Relaxed structures from a DFT study of diethyl disulfide adsorbed on amorphous HfO2 with 6.7 OH per nm²

They can include metastable forms and reference structures, such as a clean host or a free molecule. Learned potentials proposed many of the starting structures, and made any amorphous part.

A slab (C4H24Hf28O63S2), relaxed in r2SCAN+rVV10 with the first 49 atoms held:
121
Lattice="11.0452 0 0 -0.3012 10.8186 0 0 0 35" pbc="T T F"
H 3.936 6.808 6
O 4.146 7.474 6.655
H 0.503 1.544 7.021
H 2.618 3.776 7.006
O 1.034 0.885 7.479
O 1.971 3.436 7.627
H 6.892 8.544 7.691
O 1.544 9.102 7.87
O 9.528 8.735 8.066
Hf 3.057 7.979 8.209
H 4.377 10.627 8.22
O 2.018 6.307 8.3
O 4.565 9.685 8.312
O 6.901 8.256 8.61
Hf -0.088 9.996 8.558
O 10.165 4.413 8.75
Hf 2.333 1.742 8.914
O 4.261 1.958 8.916
Hf 1.026 4.792 8.981
H 6.879 6.044 8.958
O 9.872 0.572 9.287
O 6.962 5.309 9.578
O 7.57 2.533 9.751
Hf 8.725 8.243 9.782
O 1.72 0.124 9.932
Hf 5.617 9.168 10.042
O 1.548 3.061 10.13
Hf 8.717 4.309 10.109
O 3.958 7.954 10.117
Hf 5.618 2.347 10.356
O 9.403 6.454 10.39
O 10.53 9.066 10.431
O 5.564 0.263 10.567
Hf 8.797 1.012 10.78
O 7.66 9.826 10.836
O 0.983 5.385 10.872
O 5.046 4.194 10.951
O 6.887 7.56 10.973
O 9.74 2.813 11.216
Hf 6.206 5.764 11.69
O 1.466 8.172 11.661
Hf 0.732 10.249 11.7
Hf -0.152 6.857 11.828
Hf 0.517 3.438 11.92
O 7.726 4.499 11.956
O 4.279 2.08 12.061
O 6.846 1.814 12.203
Hf 3.387 7.977 12.179
O 5.192 9.052 12.168
O 9.979 0.156 12.238
O 0.994 1.482 12.341
O 4.174 6.113 12.331
O 2.799 10.169 12.546
Hf 5.167 0.301 12.637
O 10.296 5.039 12.593
Hf 4.024 3.999 12.768
O 9.402 8.089 12.792
Hf 7.375 8.706 12.759
O 2.084 3.878 13.166
O 6.734 6.89 13.474
O 6.681 10.459 13.529
Hf 7.48 3.125 13.611
O 5.77 4.243 13.613
O 0.456 9.898 13.723
O 0.393 6.867 13.919
Hf 10.785 1.062 13.968
O 8.852 1.706 14.206
O -0.08 3.153 14.22
O 3.014 8.112 14.247
O 4.403 0.19 14.514
Hf 10.227 5.146 14.578
Hf 10.158 8.582 14.74
Hf 2.248 10.086 14.749
O 8.284 4.694 14.806
H 5.795 4.873 14.921
O 7.947 8.76 14.856
O 3.197 5.204 15.021
O 1.544 1.221 15.092
O 6.575 1.881 15.126
Hf 7.925 0.151 15.194
Hf 1.852 3.321 15.164
O 3.88 2.856 15.286
Hf 7.426 6.693 15.383
Hf 1.93 6.802 15.38
O 9.646 10.51 15.359
O 9.467 6.831 15.624
O 0.742 5.042 15.83
O 5.88 5.314 15.843
O 0.982 8.62 15.869
Hf 4.923 1.33 16.087
O 3.113 10.669 16.701
O 6.162 10.65 16.676
Hf 4.191 4.666 16.796
H 6.054 9.718 16.941
O 6.674 7.623 16.992
O 2.969 6.466 17.167
O 2.36 3.572 17.253
H 0.078 0.268 17.437
S 9.258 1.654 17.417
H 9.232 4.622 17.491
H 2.536 10.683 17.469
O 5.086 2.823 17.595
H 1.691 4.149 17.64
H 6.106 7.108 17.586
H 8.933 9.478 17.832
H 3.181 6.91 17.991
H 5.926 2.862 18.078
C 10.384 0.455 18.22
H 7.695 5.159 18.185
C 8.739 4.934 18.413
O 4.897 5.521 18.503
C 9.402 9.999 18.668
H 9.222 5.853 18.754
H 10.869 0.983 19.043
S 8.064 2.271 18.963
H 5.411 5.017 19.137
H 10.139 9.324 19.111
H 8.632 10.203 19.414
C 8.847 3.846 19.46
H 9.883 3.632 19.727
H 8.317 4.109 20.381

A slab (C4H24Hf28O63S2), relaxed in r2SCAN+rVV10 with the first 49 atoms held:
121
Lattice="11.0452 0 0 -0.3012 10.8186 0 0 0 35" pbc="T T F"
H 3.936 6.808 6
O 4.146 7.474 6.655
H 0.503 1.544 7.021
H 2.618 3.776 7.006
O 1.034 0.885 7.479
O 1.971 3.436 7.627
H 6.892 8.544 7.691
O 1.544 9.102 7.87
O 9.528 8.735 8.066
Hf 3.057 7.979 8.209
H 4.377 10.627 8.22
O 2.018 6.307 8.3
O 4.565 9.685 8.312
O 6.901 8.256 8.61
Hf -0.088 9.996 8.558
O 10.165 4.413 8.75
Hf 2.333 1.742 8.914
O 4.261 1.958 8.916
Hf 1.026 4.792 8.981
H 6.879 6.044 8.958
O 9.872 0.572 9.287
O 6.962 5.309 9.578
O 7.57 2.533 9.751
Hf 8.725 8.243 9.782
O 1.72 0.124 9.932
Hf 5.617 9.168 10.042
O 1.548 3.061 10.13
Hf 8.717 4.309 10.109
O 3.958 7.954 10.117
Hf 5.618 2.347 10.356
O 9.403 6.454 10.39
O 10.53 9.066 10.431
O 5.564 0.263 10.567
Hf 8.797 1.012 10.78
O 7.66 9.826 10.836
O 0.983 5.385 10.872
O 5.046 4.194 10.951
O 6.887 7.56 10.973
O 9.74 2.813 11.216
Hf 6.206 5.764 11.69
O 1.466 8.172 11.661
Hf 0.732 10.249 11.7
Hf -0.152 6.857 11.828
Hf 0.517 3.438 11.92
O 7.726 4.499 11.956
O 4.279 2.08 12.061
O 6.846 1.814 12.203
Hf 3.387 7.977 12.179
O 5.192 9.052 12.168
O 9.979 0.156 12.238
O 0.994 1.482 12.341
O 4.174 6.113 12.332
O 2.799 10.169 12.546
Hf 5.166 0.301 12.636
O 10.295 5.04 12.593
Hf 4.025 3.999 12.771
O 9.402 8.09 12.792
Hf 7.374 8.707 12.759
O 2.083 3.882 13.164
O 6.734 6.891 13.474
O 6.681 10.46 13.529
Hf 7.481 3.126 13.609
O 5.773 4.246 13.61
O 0.456 9.898 13.723
O 0.392 6.868 13.919
Hf 10.785 1.062 13.968
O 8.852 1.706 14.206
O -0.079 3.153 14.218
O 3.013 8.112 14.247
O 4.405 0.186 14.514
Hf 10.227 5.146 14.577
Hf 10.159 8.582 14.739
Hf 2.248 10.085 14.749
O 8.284 4.695 14.806
H 5.799 4.873 14.92
O 7.947 8.76 14.857
O 3.198 5.209 15.021
O 1.545 1.222 15.09
O 6.576 1.882 15.124
Hf 7.925 0.153 15.194
Hf 1.853 3.32 15.16
O 3.882 2.858 15.268
Hf 7.427 6.694 15.383
Hf 1.928 6.802 15.379
O 9.646 10.51 15.359
O 9.468 6.831 15.625
O 0.743 5.041 15.829
O 5.882 5.314 15.842
O 0.983 8.622 15.869
Hf 4.921 1.334 16.082
O 3.111 10.675 16.701
O 6.157 10.655 16.675
Hf 4.191 4.673 16.795
H 6.045 9.725 16.943
O 6.675 7.619 16.994
O 2.365 3.569 17.247
O 2.962 6.467 17.17
S 9.26 1.644 17.419
H 0.061 0.233 17.462
H 9.352 4.616 17.535
H 2.531 10.697 17.465
O 5.082 2.83 17.588
H 1.695 4.142 17.637
H 6.105 7.104 17.585
H 8.892 9.461 17.822
H 3.171 6.916 17.992
H 5.928 2.868 18.062
H 7.764 5.143 18.117
C 10.357 0.427 18.234
C 8.792 4.924 18.418
O 4.902 5.533 18.497
C 9.352 9.978 18.667
H 9.243 5.845 18.794
S 8.048 2.27 18.947
H 10.836 0.945 19.067
H 5.436 5.036 19.118
H 10.073 9.295 19.123
H 8.57 10.19 19.398
C 8.83 3.836 19.472
H 9.849 3.611 19.794
H 8.257 4.111 20.363

A slab (C4H24Hf28O63S2), relaxed in r2SCAN+rVV10 with the first 49 atoms held:
121
Lattice="11.0452 0 0 -0.3012 10.8186 0 0 0 35" pbc="T T F"
H 3.936 6.808 6
O 4.146 7.474 6.655
H 0.503 1.544 7.021
H 2.618 3.776 7.006
O 1.034 0.885 7.479
O 1.971 3.436 7.627
H 6.892 8.544 7.691
O 1.544 9.102 7.87
O 9.528 8.735 8.066
Hf 3.057 7.979 8.209
H 4.377 10.627 8.22
O 2.018 6.307 8.3
O 4.565 9.685 8.312
O 6.901 8.256 8.61
Hf -0.088 9.996 8.558
O 10.165 4.413 8.75
Hf 2.333 1.742 8.914
O 4.261 1.958 8.916
Hf 1.026 4.792 8.981
H 6.879 6.044 8.958
O 9.872 0.572 9.287
O 6.962 5.309 9.578
O 7.57 2.533 9.751
Hf 8.725 8.243 9.782
O 1.72 0.124 9.932
Hf 5.617 9.168 10.042
O 1.548 3.061 10.13
Hf 8.717 4.309 10.109
O 3.958 7.954 10.117
Hf 5.618 2.347 10.356
O 9.403 6.454 10.39
O 10.53 9.066 10.431
O 5.564 0.263 10.567
Hf 8.797 1.012 10.78
O 7.66 9.826 10.836
O 0.983 5.385 10.872
O 5.046 4.194 10.951
O 6.887 7.56 10.973
O 9.74 2.813 11.216
Hf 6.206 5.764 11.69
O 1.466 8.172 11.661
Hf 0.732 10.249 11.7
Hf -0.152 6.857 11.828
Hf 0.517 3.438 11.92
O 7.726 4.499 11.956
O 4.279 2.08 12.061
O 6.846 1.814 12.203
Hf 3.387 7.977 12.179
O 5.192 9.052 12.168
O 9.958 0.165 12.264
O 0.981 1.479 12.34
O 4.174 6.114 12.33
Hf 5.151 0.298 12.636
O 10.296 5.037 12.587
O 2.799 10.18 12.551
Hf 4.022 4.003 12.76
O 9.408 8.096 12.786
Hf 7.382 8.691 12.753
O 2.086 3.873 13.163
O 6.747 6.877 13.48
O 6.686 10.457 13.494
Hf 7.479 3.127 13.6
O 5.766 4.235 13.605
O 0.453 9.91 13.73
O 0.393 6.871 13.912
Hf 10.789 1.066 13.991
O -0.074 3.158 14.231
O 3.017 8.117 14.243
O 8.858 1.727 14.263
O 4.431 0.172 14.535
Hf 10.221 5.156 14.569
Hf 10.154 8.602 14.746
O 8.279 4.699 14.776
O 7.949 8.766 14.839
Hf 2.252 10.095 14.763
H 5.778 4.869 14.91
O 3.191 5.203 15.019
Hf 7.912 0.127 15.145
O 1.567 1.23 15.075
O 6.574 1.877 15.111
Hf 1.86 3.334 15.168
O 3.892 2.858 15.312
Hf 7.417 6.682 15.407
Hf 1.928 6.808 15.371
O 9.631 10.526 15.401
O 9.465 6.842 15.599
O 0.736 5.054 15.825
O 5.862 5.31 15.83
O 0.989 8.625 15.863
Hf 4.934 1.341 16.099
H 8.47 3.074 16.591
O 3.119 10.69 16.712
O 6.247 10.7 16.712
Hf 4.179 4.689 16.812
O 6.568 7.71 16.909
H 6.147 9.764 16.98
H 10.024 3.652 17.209
O 2.92 6.462 17.178
O 2.352 3.583 17.254
C 9.02 3.327 17.501
H 6.012 7.205 17.523
H 2.525 10.739 17.466
O 5.093 2.842 17.604
H 1.692 4.143 17.678
H 10.7 6.313 17.801
H 9.645 1.343 18.045
H 3.167 6.935 17.977
H 8.823 8.034 18.039
S 8.13 4.799 18.117
H 10.44 8.77 18.057
H 5.686 2.934 18.353
C 9.071 2.17 18.477
O 4.888 5.583 18.476
C 9.758 8.106 18.597
H 8.069 1.802 18.706
C 10.401 6.742 18.759
H 5.661 5.26 18.948
H 9.556 2.463 19.41
H 0.245 6.787 19.396
S 9.332 5.519 19.601
H 9.535 8.551 19.568

A slab (C4H24Hf28O63S2), relaxed in r2SCAN+rVV10 with the first 49 atoms held:
121
Lattice="11.0452 0 0 -0.3012 10.8186 0 0 0 35" pbc="T T F"
H 3.936 6.808 6
O 4.146 7.474 6.655
H 0.503 1.544 7.021
H 2.618 3.776 7.006
O 1.034 0.885 7.479
O 1.971 3.436 7.627
H 6.892 8.544 7.691
O 1.544 9.102 7.87
O 9.528 8.735 8.066
Hf 3.057 7.979 8.209
H 4.377 10.627 8.22
O 2.018 6.307 8.3
O 4.565 9.685 8.312
O 6.901 8.256 8.61
Hf -0.088 9.996 8.558
O 10.165 4.413 8.75
Hf 2.333 1.742 8.914
O 4.261 1.958 8.916
Hf 1.026 4.792 8.981
H 6.879 6.044 8.958
O 9.872 0.572 9.287
O 6.962 5.309 9.578
O 7.57 2.533 9.751
Hf 8.725 8.243 9.782
O 1.72 0.124 9.932
Hf 5.617 9.168 10.042
O 1.548 3.061 10.13
Hf 8.717 4.309 10.109
O 3.958 7.954 10.117
Hf 5.618 2.347 10.356
O 9.403 6.454 10.39
O 10.53 9.066 10.431
O 5.564 0.263 10.567
Hf 8.797 1.012 10.78
O 7.66 9.826 10.836
O 0.983 5.385 10.872
O 5.046 4.194 10.951
O 6.887 7.56 10.973
O 9.74 2.813 11.216
Hf 6.206 5.764 11.69
O 1.466 8.172 11.661
Hf 0.732 10.249 11.7
Hf -0.152 6.857 11.828
Hf 0.517 3.438 11.92
O 7.726 4.499 11.956
O 4.279 2.08 12.061
O 6.846 1.814 12.203
Hf 3.387 7.977 12.179
O 5.192 9.052 12.168
O 9.988 0.154 12.232
O 0.996 1.481 12.335
O 4.175 6.114 12.33
Hf 5.161 0.297 12.635
O 10.29 5.041 12.59
O 2.804 10.175 12.552
Hf 4.028 4 12.772
O 9.399 8.092 12.795
Hf 7.374 8.706 12.762
O 2.088 3.887 13.162
O 6.734 6.886 13.476
O 6.683 10.463 13.53
Hf 7.485 3.129 13.595
O 5.778 4.253 13.606
O 0.46 9.896 13.724
O 0.389 6.868 13.917
Hf 10.79 1.061 13.966
O 8.85 1.704 14.168
O -0.073 3.153 14.2
O 3.016 8.111 14.246
O 4.426 0.162 14.53
Hf 10.227 5.143 14.575
Hf 10.154 8.585 14.744
O 8.287 4.682 14.819
Hf 2.246 10.087 14.757
H 5.81 4.84 14.934
O 7.94 8.756 14.861
O 3.204 5.216 15.018
O 1.569 1.227 15.06
O 6.587 1.904 15.138
Hf 7.934 0.164 15.185
Hf 1.852 3.314 15.153
O 3.904 2.872 15.263
O 9.643 10.51 15.343
Hf 7.422 6.686 15.383
Hf 1.923 6.805 15.374
O 9.461 6.827 15.625
O 0.745 5.043 15.815
O 5.895 5.271 15.861
O 0.987 8.617 15.865
Hf 4.922 1.332 16.076
O 3.084 10.711 16.712
O 6.182 10.672 16.688
Hf 4.168 4.674 16.789
H 6.061 9.737 16.939
O 6.637 7.602 16.982
H 7.572 3.489 17.142
S 9.343 1.987 17.184
O 2.341 3.572 17.239
O 2.949 6.451 17.178
H 2.732 0.021 17.408
H 6.041 7.088 17.548
O 4.987 2.786 17.628
H 1.652 4.134 17.614
H 8.661 9.49 17.593
H 9.566 4.935 17.681
C 8.255 3.231 17.956
H 3.149 6.915 17.994
H 10.214 9.072 18.323
C 9.001 4.443 18.476
O 4.905 5.505 18.496
C 9.186 9.365 18.54
H 5.018 2.741 18.584
S 10.44 1.194 18.708
H 7.676 2.731 18.736
H 5.662 5.121 18.942
H 8.297 5.176 18.882
H 8.684 8.549 19.065
H 9.697 4.166 19.269
C 9.136 10.634 19.367
H 8.416 0.172 19.512
H 9.571 10.477 20.359

A slab (C4H24Hf28O63S2), relaxed in r2SCAN+rVV10 with the first 49 atoms held:
121
Lattice="11.0452 0 0 -0.3012 10.8186 0 0 0 35" pbc="T T F"
H 3.936 6.808 6
O 4.146 7.474 6.655
H 0.503 1.544 7.021
H 2.618 3.776 7.006
O 1.034 0.885 7.479
O 1.971 3.436 7.627
H 6.892 8.544 7.691
O 1.544 9.102 7.87
O 9.528 8.735 8.066
Hf 3.057 7.979 8.209
H 4.377 10.627 8.22
O 2.018 6.307 8.3
O 4.565 9.685 8.312
O 6.901 8.256 8.61
Hf -0.088 9.996 8.558
O 10.165 4.413 8.75
Hf 2.333 1.742 8.914
O 4.261 1.958 8.916
Hf 1.026 4.792 8.981
H 6.879 6.044 8.958
O 9.872 0.572 9.287
O 6.962 5.309 9.578
O 7.57 2.533 9.751
Hf 8.725 8.243 9.782
O 1.72 0.124 9.932
Hf 5.617 9.168 10.042
O 1.548 3.061 10.13
Hf 8.717 4.309 10.109
O 3.958 7.954 10.117
Hf 5.618 2.347 10.356
O 9.403 6.454 10.39
O 10.53 9.066 10.431
O 5.564 0.263 10.567
Hf 8.797 1.012 10.78
O 7.66 9.826 10.836
O 0.983 5.385 10.872
O 5.046 4.194 10.951
O 6.887 7.56 10.973
O 9.74 2.813 11.216
Hf 6.206 5.764 11.69
O 1.466 8.172 11.661
Hf 0.732 10.249 11.7
Hf -0.152 6.857 11.828
Hf 0.517 3.438 11.92
O 7.726 4.499 11.956
O 4.279 2.08 12.061
O 6.846 1.814 12.203
Hf 3.387 7.977 12.179
O 5.192 9.052 12.168
O 9.958 0.165 12.263
O 0.981 1.479 12.339
O 4.175 6.114 12.33
Hf 5.151 0.298 12.636
O 10.296 5.037 12.587
O 2.799 10.18 12.552
Hf 4.023 4.002 12.762
O 9.408 8.097 12.786
Hf 7.382 8.691 12.753
O 2.086 3.876 13.162
O 6.747 6.878 13.481
O 6.687 10.458 13.493
Hf 7.48 3.127 13.6
O 5.768 4.237 13.604
O 0.453 9.91 13.73
O 0.394 6.872 13.912
Hf 10.789 1.066 13.991
O -0.074 3.157 14.229
O 3.017 8.117 14.243
O 8.859 1.726 14.262
O 4.434 0.168 14.535
Hf 10.221 5.156 14.569
Hf 10.154 8.601 14.746
O 8.279 4.7 14.775
O 7.95 8.767 14.839
Hf 2.252 10.095 14.763
H 5.779 4.868 14.91
O 3.192 5.205 15.02
Hf 7.912 0.127 15.146
O 1.567 1.23 15.075
O 6.574 1.877 15.108
Hf 1.86 3.334 15.166
O 3.892 2.858 15.302
Hf 7.417 6.682 15.406
Hf 1.927 6.808 15.371
O 9.632 10.526 15.401
O 9.466 6.842 15.6
O 0.736 5.052 15.824
O 5.864 5.309 15.83
O 0.989 8.625 15.863
Hf 4.933 1.343 16.097
H 8.459 3.063 16.59
O 3.118 10.694 16.712
O 6.247 10.704 16.713
Hf 4.18 4.692 16.812
O 6.567 7.708 16.909
H 6.146 9.768 16.984
H 10.025 3.648 17.171
O 2.919 6.464 17.179
O 2.356 3.579 17.251
C 9.03 3.316 17.486
H 6.012 7.203 17.524
H 2.523 10.749 17.464
O 5.093 2.845 17.6
H 1.693 4.133 17.68
H 10.71 6.332 17.803
H 9.676 1.332 18.003
H 3.164 6.937 17.978
S 8.144 4.781 18.127
H 8.792 8.007 18.052
H 10.39 8.781 18.074
H 5.696 2.937 18.342
C 9.115 2.156 18.456
O 4.89 5.588 18.475
C 9.725 8.097 18.611
H 8.121 1.785 18.717
C 10.401 6.748 18.763
H 5.66 5.263 18.95
H 9.628 2.446 19.374
H 0.242 6.811 19.401
S 9.362 5.495 19.602
H 9.492 8.53 19.585

A slab (C4H24Hf28O63S2), relaxed in r2SCAN+rVV10 with the first 49 atoms held:
121
Lattice="11.0452 0 0 -0.3012 10.8186 0 0 0 35" pbc="T T F"
H 3.936 6.808 6
O 4.146 7.474 6.655
H 0.503 1.544 7.021
H 2.618 3.776 7.006
O 1.034 0.885 7.479
O 1.971 3.436 7.627
H 6.892 8.544 7.691
O 1.544 9.102 7.87
O 9.528 8.735 8.066
Hf 3.057 7.979 8.209
H 4.377 10.627 8.22
O 2.018 6.307 8.3
O 4.565 9.685 8.312
O 6.901 8.256 8.61
Hf -0.088 9.996 8.558
O 10.165 4.413 8.75
Hf 2.333 1.742 8.914
O 4.261 1.958 8.916
Hf 1.026 4.792 8.981
H 6.879 6.044 8.958
O 9.872 0.572 9.287
O 6.962 5.309 9.578
O 7.57 2.533 9.751
Hf 8.725 8.243 9.782
O 1.72 0.124 9.932
Hf 5.617 9.168 10.042
O 1.548 3.061 10.13
Hf 8.717 4.309 10.109
O 3.958 7.954 10.117
Hf 5.618 2.347 10.356
O 9.403 6.454 10.39
O 10.53 9.066 10.431
O 5.564 0.263 10.567
Hf 8.797 1.012 10.78
O 7.66 9.826 10.836
O 0.983 5.385 10.872
O 5.046 4.194 10.951
O 6.887 7.56 10.973
O 9.74 2.813 11.216
Hf 6.206 5.764 11.69
O 1.466 8.172 11.661
Hf 0.732 10.249 11.7
Hf -0.152 6.857 11.828
Hf 0.517 3.438 11.92
O 7.726 4.499 11.956
O 4.279 2.08 12.061
O 6.846 1.814 12.203
Hf 3.387 7.977 12.179
O 5.192 9.052 12.168
O 9.961 0.164 12.262
O 0.983 1.479 12.34
O 4.173 6.115 12.328
Hf 5.157 0.301 12.637
O 10.3 5.038 12.595
O 2.796 10.18 12.551
Hf 4.021 4.006 12.756
O 9.408 8.095 12.787
Hf 7.383 8.688 12.753
O 2.088 3.872 13.164
O 6.747 6.877 13.483
O 6.69 10.453 13.49
Hf 7.475 3.129 13.605
O 5.761 4.239 13.606
O 0.451 9.909 13.731
O 0.39 6.874 13.915
Hf 10.79 1.067 13.989
O 8.858 1.727 14.248
O -0.069 3.157 14.223
O 3.02 8.116 14.241
O 4.43 0.156 14.534
Hf 10.223 5.145 14.58
Hf 10.155 8.6 14.744
O 8.271 4.715 14.757
O 7.954 8.768 14.84
Hf 2.25 10.09 14.761
H 5.77 4.885 14.904
O 3.201 5.199 15.02
Hf 7.914 0.136 15.137
O 1.567 1.228 15.079
O 6.552 1.859 15.073
Hf 1.859 3.334 15.167
O 3.888 2.855 15.325
Hf 7.42 6.683 15.411
Hf 1.931 6.807 15.369
O 9.632 10.532 15.408
O 9.47 6.846 15.616
O 0.756 5.064 15.815
O 5.856 5.32 15.827
O 0.991 8.622 15.865
Hf 4.935 1.333 16.09
O 3.122 10.682 16.713
O 6.262 10.706 16.722
Hf 4.182 4.68 16.807
O 6.567 7.727 16.912
H 6.16 9.763 16.97
O 2.926 6.453 17.182
S 9.012 3.32 17.271
O 2.344 3.592 17.26
H 5.996 7.217 17.507
H 2.518 10.742 17.459
O 5.093 2.83 17.606
H 1.674 4.179 17.631
H 10.417 6.007 17.757
H 3.182 6.939 17.97
S 8.255 5.047 18.07
H 10.036 1.494 18.273
H 5.748 2.898 18.304
H 8.818 7.886 18.273
O 4.914 5.577 18.472
C 9.744 5.96 18.613
C 9.483 2.324 18.727
H 7.637 1.219 18.915
H 5.699 5.263 18.928
C 9.325 7.346 19.073
H 10.192 2.89 19.335
H 10.213 5.395 19.421
H 10.212 7.91 19.368
C 8.296 1.832 19.532
H 7.729 2.676 19.931
H 8.649 7.299 19.929
H 8.631 1.228 20.378
